Relaxed structures: Pm-3m ScPt3(100) on R3m CsGeI3(11-20)

10 cells of ScPt3(100) on 3 of CsGeI3(11-20), with [012] along [1-102]; the film is strained by +0.9% and −4.6% in the plane and +2.1% along its normal. The learned potential PET-MAD placed the film on the substrate, for up to three pairs of terminations. DFT then relaxed up to 6 Å on each side of the interface, with the rest of the substrate held and the rest of the film rigid, and the same atoms of each slab alone.

The interface (18 Cs, 18 Ge, 54 I, 90 Pt and 30 Sc atoms), relaxed in r2SCAN+rVV10:
210
Lattice="0.2331 8.5009 0 -17.8659 0 0 0 0 50.4" pbc="T T F"
I -14.693 2.799 7.148
I -8.738 2.799 7.148
I -2.783 2.799 7.148
Ge -14.682 0.594 8.739
Ge -8.727 0.594 8.739
Ge -2.771 0.594 8.739
I -11.967 0.033 8.824
I -6.011 0.033 8.824
I -0.056 0.033 8.824
Cs -17.703 4.217 9.303
Cs -11.748 4.217 9.303
Cs -5.792 4.217 9.303
I -14.83 1.965 11.119
I -8.875 1.965 11.119
I -2.919 1.965 11.119
I -14.72 6.309 11.054
I -8.765 6.309 11.054
I -2.81 6.309 11.054
I -11.847 4.215 13.16
I -5.892 4.215 13.16
I 0.064 4.215 13.16
Ge -14.589 4.501 13.16
Ge -8.634 4.501 13.16
Ge -2.679 4.501 13.16
Cs -11.679 8.499 13.16
Cs -5.724 8.499 13.16
Cs 0.231 8.499 13.16
I -14.74 6.321 15.226
I -8.785 6.321 15.226
I -2.829 6.321 15.226
I -14.856 2.07 15.264
I -8.901 2.07 15.264
I -2.946 2.07 15.264
Ge -14.706 0.25 17.33
Ge -8.751 0.25 17.33
Ge -2.795 0.25 17.33
Cs -11.796 4.248 17.33
Cs -5.84 4.248 17.33
Cs 0.115 4.248 17.33
I -11.73 8.465 17.33
I -5.775 8.465 17.33
I 0.18 8.465 17.33
I -14.856 2.07 19.396
I -8.901 2.07 19.396
I -2.946 2.07 19.396
I -14.74 6.321 19.434
I -8.785 6.321 19.434
I -2.829 6.321 19.434
I -11.847 4.215 21.5
I -5.892 4.215 21.5
I 0.064 4.215 21.5
Ge -14.589 4.501 21.5
Ge -8.634 4.501 21.5
Ge -2.679 4.501 21.5
Cs -11.679 8.499 21.5
Cs -5.724 8.499 21.5
Cs 0.231 8.499 21.5
I -14.856 2.07 23.603
I -8.901 2.07 23.603
I -2.946 2.07 23.603
I -14.74 6.321 23.565
I -8.785 6.321 23.565
I -2.829 6.321 23.565
Ge -14.706 0.25 25.669
Ge -8.751 0.25 25.669
Ge -2.795 0.25 25.669
Cs -11.796 4.248 25.669
Cs -5.84 4.248 25.669
Cs 0.115 4.248 25.669
I -11.73 8.465 25.669
I -5.775 8.465 25.669
I 0.18 8.465 25.669
I -2.838 2.181 27.749
I -14.681 6.244 27.68
I -8.858 2.058 27.782
I -14.81 2.05 27.858
I -8.743 6.152 27.869
I -2.72 6.384 28.038
Cs -5.722 8.5 29.151
Cs -11.705 8.127 29.268
Cs -17.429 8.325 29.355
I -5.799 4.08 30.37
I -11.569 3.039 30.503
I 0.081 4.67 30.513
Ge -2.591 3.879 30.98
Ge -8.967 4.077 30.986
I -13.919 5.853 31.22
I -3.144 0.333 31.257
I -8.43 7.565 31.256
Ge -15.57 2.13 31.607
Pt -2.24 2.285 32.962
Pt -17.432 3.1 33.002
Pt -5.792 3.932 33.05
Pt -9.319 5.603 32.977
Pt -16.629 0.496 33.068
Pt -13.83 1.346 33.081
Pt -4.992 1.388 33.123
Pt -11.261 2.194 33.059
Pt -8.477 3.039 33.081
Pt -14.698 3.952 33.09
Pt -12.004 4.791 33.116
Pt -3.095 4.842 33.096
Pt -0.35 5.67 33.088
Pt -6.572 6.489 33.135
Pt -12.816 7.369 33.133
Pt -1.128 8.2 33.138
Pt -7.632 0.584 33.151
Pt -15.611 6.52 33.154
Pt -3.931 7.294 33.161
Pt -10.195 8.184 33.157
Sc -0.465 1.412 35.048
Sc -4.014 3.086 35.038
Sc -7.552 4.782 35.037
Pt -12.103 0.534 35.111
Pt -3.178 0.555 35.1
Sc -9.445 1.384 35.087
Pt -6.688 2.249 35.093
Pt -15.659 2.273 35.067
Sc -12.938 3.083 35.056
Pt -1.333 3.913 35.055
Pt -10.246 3.954 35.05
Sc -16.516 4.781 35.055
Pt -13.783 5.622 35.119
Pt -4.866 5.626 35.102
Sc -11.086 6.472 35.083
Sc -2.117 6.492 35.094
Pt -17.318 7.336 35.108
Pt -8.379 7.318 35.105
Sc -14.604 8.202 35.071
Sc -5.662 8.188 35.092
Pt -16.591 0.546 37.091
Pt -7.659 0.542 37.111
Pt -13.896 1.397 37.095
Pt -4.95 1.389 37.127
Pt -11.183 2.244 37.1
Pt -2.254 2.244 37.103
Pt -17.423 3.088 37.11
Pt -8.487 3.09 37.086
Pt -14.723 3.939 37.114
Pt -5.786 3.938 37.096
Pt -12.013 4.788 37.117
Pt -3.086 4.783 37.103
Pt -9.31 5.633 37.107
Pt -0.391 5.628 37.113
Pt -15.549 6.485 37.101
Pt -6.615 6.488 37.127
Pt -12.837 7.344 37.114
Pt -3.903 7.336 37.117
Pt -10.127 8.185 37.132
Pt -1.195 8.197 37.112
Pt -12.13 0.54 39.121
Pt -3.197 0.54 39.121
Sc -9.428 1.387 39.131
Sc -0.495 1.387 39.131
Pt -15.657 2.24 39.121
Pt -6.724 2.24 39.121
Sc -12.955 3.087 39.131
Sc -4.022 3.087 39.131
Pt -10.251 3.94 39.121
Pt -1.318 3.94 39.121
Sc -16.481 4.788 39.131
Sc -7.548 4.788 39.131
Pt -13.777 5.64 39.121
Pt -4.844 5.64 39.121
Sc -11.075 6.488 39.131
Sc -2.142 6.488 39.131
Pt -17.304 7.34 39.121
Pt -8.371 7.34 39.121
Sc -14.601 8.188 39.131
Sc -5.668 8.188 39.131
Pt -16.598 0.54 41.159
Pt -7.665 0.54 41.159
Pt -13.897 1.389 41.159
Pt -4.964 1.389 41.159
Pt -11.191 2.24 41.159
Pt -2.259 2.24 41.159
Pt -17.424 3.089 41.159
Pt -8.491 3.089 41.159
Pt -14.718 3.94 41.159
Pt -5.785 3.94 41.159
Pt -12.017 4.789 41.159
Pt -3.084 4.789 41.159
Pt -9.312 5.64 41.159
Pt -0.379 5.64 41.159
Pt -15.544 6.489 41.159
Pt -6.611 6.489 41.159
Pt -12.838 7.34 41.159
Pt -3.905 7.34 41.159
Pt -10.137 8.19 41.159
Pt -1.204 8.19 41.159
Pt -12.136 0.541 43.147
Pt -3.203 0.541 43.147
Pt -15.662 2.241 43.147
Pt -6.73 2.241 43.147
Pt -10.256 3.942 43.147
Pt -1.323 3.942 43.147
Pt -13.783 5.642 43.147
Pt -4.85 5.642 43.147
Pt -17.309 7.342 43.147
Pt -8.376 7.342 43.147
Sc -9.433 1.391 43.276
Sc -0.5 1.391 43.276
Sc -12.96 3.091 43.276
Sc -4.027 3.091 43.276
Sc -16.486 4.791 43.276
Sc -7.553 4.791 43.276
Sc -11.08 6.491 43.276
Sc -2.147 6.491 43.276
Sc -14.606 8.191 43.276
Sc -5.673 8.191 43.276

The strained slab of Pm-3m ScPt3(100) alone (90 Pt and 30 Sc atoms), relaxed in r2SCAN+rVV10:
120
Lattice="0.2331 8.5009 0 -17.8659 0 0 0 0 24" pbc="T T F"
Pt -16.595 0.525 6.944
Pt -7.662 0.525 6.944
Pt -13.892 1.375 6.935
Pt -4.959 1.375 6.935
Pt -11.189 2.225 6.944
Pt -2.256 2.225 6.944
Pt -17.419 3.075 6.935
Pt -8.486 3.075 6.935
Pt -14.715 3.925 6.944
Pt -5.782 3.925 6.944
Pt -12.013 4.776 6.935
Pt -3.08 4.776 6.935
Pt -9.309 5.626 6.944
Pt -0.376 5.626 6.944
Pt -15.539 6.476 6.935
Pt -6.606 6.476 6.935
Pt -12.836 7.326 6.944
Pt -3.903 7.326 6.944
Pt -10.133 8.176 6.935
Pt -1.2 8.176 6.935
Sc -9.426 1.375 8.824
Sc -0.493 1.375 8.824
Sc -12.952 3.075 8.824
Sc -4.019 3.075 8.824
Sc -16.479 4.776 8.824
Sc -7.546 4.776 8.824
Sc -11.073 6.476 8.824
Sc -2.139 6.476 8.824
Sc -14.599 8.176 8.824
Sc -5.666 8.176 8.824
Pt -12.129 0.525 8.881
Pt -3.196 0.525 8.88
Pt -15.655 2.225 8.881
Pt -6.723 2.225 8.88
Pt -10.249 3.925 8.88
Pt -1.316 3.925 8.88
Pt -13.776 5.625 8.88
Pt -4.843 5.625 8.88
Pt -17.302 7.326 8.88
Pt -8.369 7.326 8.88
Pt -16.595 0.525 10.89
Pt -7.662 0.525 10.89
Pt -13.892 1.375 10.893
Pt -4.959 1.375 10.893
Pt -11.188 2.225 10.89
Pt -2.256 2.225 10.89
Pt -17.419 3.075 10.893
Pt -8.486 3.075 10.893
Pt -14.715 3.926 10.89
Pt -5.782 3.926 10.89
Pt -12.012 4.776 10.893
Pt -3.079 4.776 10.893
Pt -9.309 5.626 10.89
Pt -0.376 5.626 10.89
Pt -15.539 6.476 10.893
Pt -6.606 6.476 10.893
Pt -12.835 7.326 10.89
Pt -3.902 7.326 10.89
Pt -10.132 8.176 10.893
Pt -1.199 8.176 10.893
Pt -12.128 0.526 12.903
Pt -3.195 0.526 12.903
Sc -9.425 1.374 12.912
Sc -0.492 1.374 12.912
Pt -15.654 2.226 12.903
Pt -6.721 2.226 12.903
Sc -12.952 3.074 12.912
Sc -4.019 3.074 12.912
Pt -10.248 3.927 12.903
Pt -1.315 3.927 12.903
Sc -16.479 4.774 12.912
Sc -7.546 4.774 12.912
Pt -13.774 5.627 12.903
Pt -4.841 5.627 12.903
Sc -11.072 6.474 12.912
Sc -2.139 6.474 12.912
Pt -17.301 7.327 12.903
Pt -8.368 7.327 12.903
Sc -14.599 8.174 12.912
Sc -5.666 8.174 12.912
Pt -16.595 0.526 14.94
Pt -7.662 0.526 14.94
Pt -13.894 1.375 14.941
Pt -4.961 1.375 14.941
Pt -11.189 2.226 14.94
Pt -2.256 2.226 14.94
Pt -17.421 3.075 14.941
Pt -8.488 3.075 14.941
Pt -14.716 3.926 14.94
Pt -5.782 3.926 14.94
Pt -12.014 4.776 14.941
Pt -3.082 4.776 14.941
Pt -9.309 5.627 14.94
Pt -0.376 5.627 14.94
Pt -15.541 6.476 14.941
Pt -6.608 6.476 14.941
Pt -12.836 7.327 14.94
Pt -3.903 7.327 14.94
Pt -10.135 8.176 14.941
Pt -1.202 8.176 14.941
Pt -12.133 0.528 16.929
Pt -3.2 0.528 16.929
Pt -15.66 2.228 16.929
Pt -6.727 2.228 16.929
Pt -10.253 3.928 16.929
Pt -1.32 3.928 16.929
Pt -13.78 5.628 16.929
Pt -4.847 5.628 16.929
Pt -17.307 7.328 16.929
Pt -8.374 7.328 16.929
Sc -9.43 1.377 17.057
Sc -0.497 1.377 17.057
Sc -12.957 3.077 17.057
Sc -4.024 3.077 17.057
Sc -16.483 4.777 17.057
Sc -7.551 4.777 17.057
Sc -11.077 6.478 17.057
Sc -2.144 6.478 17.057
Sc -14.604 8.178 17.057
Sc -5.671 8.178 17.057

The interface (18 Cs, 18 Ge, 54 I, 90 Pt and 30 Sc atoms), relaxed in r2SCAN+rVV10:
210
Lattice="0.2331 8.5009 0 -17.8659 0 0 0 0 50.4" pbc="T T F"
I -14.693 2.799 6.877
I -8.738 2.799 6.877
I -2.783 2.799 6.877
Ge -14.682 0.594 8.468
Ge -8.727 0.594 8.468
Ge -2.771 0.594 8.468
I -11.967 0.033 8.552
I -6.011 0.033 8.552
I -0.056 0.033 8.552
Cs -17.703 4.217 9.031
Cs -11.748 4.217 9.031
Cs -5.792 4.217 9.031
I -14.83 1.965 10.847
I -8.875 1.965 10.847
I -2.919 1.965 10.847
I -14.72 6.309 10.782
I -8.765 6.309 10.782
I -2.81 6.309 10.782
I -11.847 4.215 12.888
I -5.892 4.215 12.888
I 0.064 4.215 12.888
Ge -14.589 4.501 12.888
Ge -8.634 4.501 12.888
Ge -2.679 4.501 12.888
Cs -11.679 8.499 12.888
Cs -5.724 8.499 12.888
Cs 0.231 8.499 12.888
I -14.856 2.07 14.992
I -8.901 2.07 14.992
I -2.946 2.07 14.992
I -14.74 6.321 14.954
I -8.785 6.321 14.954
I -2.829 6.321 14.954
Ge -14.706 0.25 17.058
Ge -8.751 0.25 17.058
Ge -2.795 0.25 17.058
Cs -11.796 4.248 17.058
Cs -5.84 4.248 17.058
Cs 0.115 4.248 17.058
I -11.73 8.465 17.058
I -5.775 8.465 17.058
I 0.18 8.465 17.058
I -14.856 2.07 19.124
I -8.901 2.07 19.124
I -2.946 2.07 19.124
I -14.74 6.321 19.162
I -8.785 6.321 19.162
I -2.829 6.321 19.162
I -11.847 4.215 21.228
I -5.892 4.215 21.228
I 0.064 4.215 21.228
Ge -14.589 4.501 21.228
Ge -8.634 4.501 21.228
Ge -2.679 4.501 21.228
Cs -11.679 8.499 21.228
Cs -5.724 8.499 21.228
Cs 0.231 8.499 21.228
I -14.856 2.07 23.331
I -8.901 2.07 23.331
I -2.946 2.07 23.331
I -14.74 6.321 23.294
I -8.785 6.321 23.294
I -2.829 6.321 23.294
Ge -14.706 0.25 25.397
Ge -8.751 0.25 25.397
Ge -2.795 0.25 25.397
Cs -11.796 4.248 25.397
Cs -5.84 4.248 25.397
Cs 0.115 4.248 25.397
I -11.73 8.465 25.397
I -5.775 8.465 25.397
I 0.18 8.465 25.397
I -14.799 2.155 27.446
I -8.798 2.221 27.426
I -2.868 2.221 27.362
I -2.774 6.312 27.531
I -14.682 6.373 27.655
Cs -12.044 0.029 29.044
I -8.438 6.658 29.022
Cs 0.172 8.293 28.967
Cs -5.49 0.098 29.183
I -17.752 3.482 30.237
I -11.851 4.637 30.201
I -5.342 3.586 30.887
Ge -14.766 3.874 31.058
Ge -9.138 4.942 31.121
Ge -2.388 2.11 31.167
I -9.349 1.347 31.367
I -2.297 6.536 31.386
I -14.756 8.272 31.378
Sc -17.525 3.167 33.175
Sc -12.075 4.869 33.174
Sc -6.742 6.567 33.34
Pt -16.692 0.617 33.434
Pt -7.708 0.601 33.422
Sc -5.011 1.501 33.362
Pt -11.249 2.285 33.418
Pt -14.792 4 33.375
Pt -5.918 4.056 33.424
Pt -9.37 5.706 33.369
Pt -0.494 5.716 33.446
Pt -12.927 7.404 33.423
Pt -4.026 7.426 33.397
Sc -10.25 8.175 33.441
Sc -13.929 1.511 33.483
Pt -2.334 2.298 33.466
Sc -8.521 3.198 33.483
Sc -3.24 4.775 33.481
Sc -15.693 6.486 33.476
Sc -1.253 8.301 33.495
Pt -5.749 8.259 35.339
Pt -12.207 0.603 35.437
Pt -3.283 0.609 35.432
Pt -9.503 1.455 35.441
Pt -0.523 1.475 35.398
Pt -15.727 2.32 35.401
Pt -6.791 2.31 35.426
Pt -12.983 3.178 35.37
Pt -10.329 4.013 35.397
Pt -1.405 4.004 35.43
Pt -16.612 4.835 35.377
Pt -7.62 4.868 35.43
Pt -13.871 5.693 35.394
Pt -4.943 5.709 35.424
Pt -11.202 6.535 35.372
Pt -2.25 6.554 35.446
Pt -17.391 7.404 35.448
Pt -8.467 7.402 35.412
Pt -14.687 8.253 35.441
Pt -4.12 3.15 35.451
Pt -7.73 0.599 37.437
Sc -13.974 1.466 37.434
Pt -2.317 2.303 37.44
Sc -8.573 3.158 37.441
Pt -14.797 4.005 37.413
Sc -12.103 4.854 37.443
Pt -9.415 5.705 37.427
Sc -15.623 6.543 37.438
Sc -6.698 6.561 37.446
Pt -12.923 7.402 37.449
Pt -4.014 7.409 37.442
Sc -10.219 8.248 37.442
Sc -1.287 8.261 37.447
Pt -16.676 0.607 37.455
Sc -5.043 1.448 37.453
Pt -11.273 2.308 37.451
Sc -17.493 3.156 37.452
Pt -5.869 4.005 37.464
Sc -3.166 4.855 37.451
Pt -0.464 5.703 37.456
Pt -12.214 0.604 39.459
Pt -3.281 0.604 39.459
Pt -9.512 1.455 39.458
Pt -0.579 1.455 39.458
Pt -15.741 2.304 39.459
Pt -6.808 2.304 39.459
Pt -13.039 3.155 39.458
Pt -4.106 3.155 39.458
Pt -10.335 4.005 39.459
Pt -1.402 4.005 39.459
Pt -16.565 4.856 39.458
Pt -7.632 4.856 39.458
Pt -13.861 5.705 39.459
Pt -4.928 5.705 39.459
Pt -11.159 6.556 39.458
Pt -2.226 6.556 39.458
Pt -17.388 7.405 39.459
Pt -8.455 7.405 39.459
Pt -14.685 8.256 39.458
Pt -5.752 8.256 39.458
Pt -16.681 0.607 41.456
Pt -7.748 0.607 41.456
Sc -13.978 1.455 41.522
Sc -5.045 1.455 41.522
Pt -11.275 2.307 41.456
Pt -2.342 2.307 41.456
Sc -17.504 3.155 41.522
Sc -8.571 3.155 41.522
Pt -14.802 4.007 41.456
Pt -5.869 4.007 41.456
Sc -12.098 4.855 41.522
Sc -3.165 4.855 41.522
Pt -9.395 5.707 41.456
Pt -0.462 5.707 41.456
Sc -15.624 6.556 41.522
Sc -6.691 6.556 41.522
Pt -12.922 7.407 41.456
Pt -3.989 7.407 41.456
Sc -10.218 8.256 41.522
Sc -1.285 8.256 41.522
Pt -12.215 0.607 43.423
Pt -3.282 0.607 43.423
Pt -9.513 1.456 43.421
Pt -0.58 1.456 43.421
Pt -15.741 2.307 43.423
Pt -6.809 2.307 43.423
Pt -13.04 3.157 43.421
Pt -4.106 3.157 43.421
Pt -10.335 4.007 43.423
Pt -1.402 4.007 43.423
Pt -16.566 4.857 43.421
Pt -7.633 4.857 43.421
Pt -13.862 5.708 43.423
Pt -4.929 5.708 43.423
Pt -11.16 6.557 43.421
Pt -2.227 6.557 43.421
Pt -17.388 7.408 43.423
Pt -8.455 7.408 43.423
Pt -14.686 8.257 43.421
Pt -5.753 8.257 43.421

The strained slab of Pm-3m ScPt3(100) alone (90 Pt and 30 Sc atoms), relaxed in r2SCAN+rVV10:
120
Lattice="0.2331 8.5009 0 -17.8659 0 0 0 0 24" pbc="T T F"
Sc -14.076 1.438 7.008
Sc -5.14 1.438 7.008
Sc -17.6 3.139 7.008
Sc -8.669 3.138 7.008
Sc -12.195 4.838 7.008
Sc -3.263 4.838 7.008
Sc -15.722 6.538 7.008
Sc -6.79 6.538 7.008
Sc -10.314 8.239 7.008
Sc -1.384 8.238 7.008
Pt -16.778 0.588 7.088
Pt -7.844 0.588 7.088
Pt -11.372 2.288 7.088
Pt -2.438 2.288 7.088
Pt -14.898 3.988 7.088
Pt -5.965 3.988 7.088
Pt -9.492 5.688 7.088
Pt -0.559 5.688 7.088
Pt -13.018 7.388 7.088
Pt -4.086 7.388 7.088
Pt -12.312 0.588 9.058
Pt -3.378 0.588 9.058
Pt -9.608 1.438 9.062
Pt -0.675 1.438 9.062
Pt -15.838 2.288 9.058
Pt -6.905 2.288 9.059
Pt -13.135 3.138 9.062
Pt -4.202 3.138 9.062
Pt -10.432 3.988 9.058
Pt -1.499 3.988 9.059
Pt -16.661 4.838 9.062
Pt -7.729 4.838 9.062
Pt -13.958 5.688 9.058
Pt -5.026 5.688 9.058
Pt -11.255 6.538 9.062
Pt -2.322 6.538 9.062
Pt -17.485 7.388 9.058
Pt -8.552 7.389 9.058
Pt -14.782 8.238 9.062
Pt -5.849 8.238 9.062
Pt -16.778 0.587 11.081
Pt -7.845 0.587 11.081
Sc -14.075 1.438 11.073
Sc -5.142 1.438 11.073
Pt -11.372 2.288 11.081
Pt -2.439 2.288 11.081
Sc -17.601 3.138 11.073
Sc -8.668 3.138 11.073
Pt -14.898 3.988 11.081
Pt -5.965 3.988 11.081
Sc -12.195 4.838 11.073
Sc -3.262 4.838 11.073
Pt -9.492 5.688 11.081
Pt -0.559 5.688 11.081
Sc -15.722 6.538 11.073
Sc -6.789 6.538 11.073
Pt -13.019 7.388 11.081
Pt -4.085 7.388 11.081
Sc -10.315 8.238 11.073
Sc -1.382 8.238 11.073
Pt -12.311 0.587 13.094
Pt -3.378 0.587 13.094
Pt -9.609 1.438 13.094
Pt -0.676 1.438 13.094
Pt -15.838 2.287 13.094
Pt -6.905 2.287 13.094
Pt -13.135 3.138 13.094
Pt -4.202 3.138 13.094
Pt -10.431 3.987 13.094
Pt -1.498 3.987 13.094
Pt -16.662 4.838 13.094
Pt -7.729 4.838 13.094
Pt -13.958 5.688 13.094
Pt -5.025 5.688 13.094
Pt -11.255 6.539 13.094
Pt -2.322 6.539 13.094
Pt -17.484 7.388 13.094
Pt -8.551 7.388 13.094
Pt -14.782 8.239 13.094
Pt -5.849 8.239 13.094
Pt -16.778 0.59 15.092
Pt -7.845 0.59 15.092
Pt -11.372 2.29 15.092
Pt -2.439 2.29 15.092
Pt -14.898 3.99 15.092
Pt -5.965 3.99 15.092
Pt -9.492 5.69 15.092
Pt -0.559 5.69 15.092
Pt -13.018 7.39 15.092
Pt -4.085 7.39 15.092
Sc -14.074 1.438 15.158
Sc -5.141 1.438 15.158
Sc -17.601 3.138 15.158
Sc -8.668 3.138 15.158
Sc -12.194 4.838 15.158
Sc -3.262 4.838 15.158
Sc -15.721 6.539 15.158
Sc -6.788 6.539 15.158
Sc -10.315 8.239 15.158
Sc -1.382 8.239 15.158
Pt -12.312 0.59 17.058
Pt -3.379 0.59 17.058
Pt -9.61 1.439 17.056
Pt -0.677 1.439 17.056
Pt -15.838 2.29 17.058
Pt -6.905 2.29 17.058
Pt -13.136 3.14 17.056
Pt -4.203 3.14 17.056
Pt -10.432 3.99 17.058
Pt -1.499 3.99 17.058
Pt -16.663 4.84 17.056
Pt -7.73 4.84 17.056
Pt -13.958 5.691 17.058
Pt -5.025 5.691 17.058
Pt -11.256 6.54 17.056
Pt -2.323 6.54 17.056
Pt -17.485 7.391 17.058
Pt -8.552 7.391 17.058
Pt -14.783 8.24 17.056
Pt -5.85 8.24 17.056
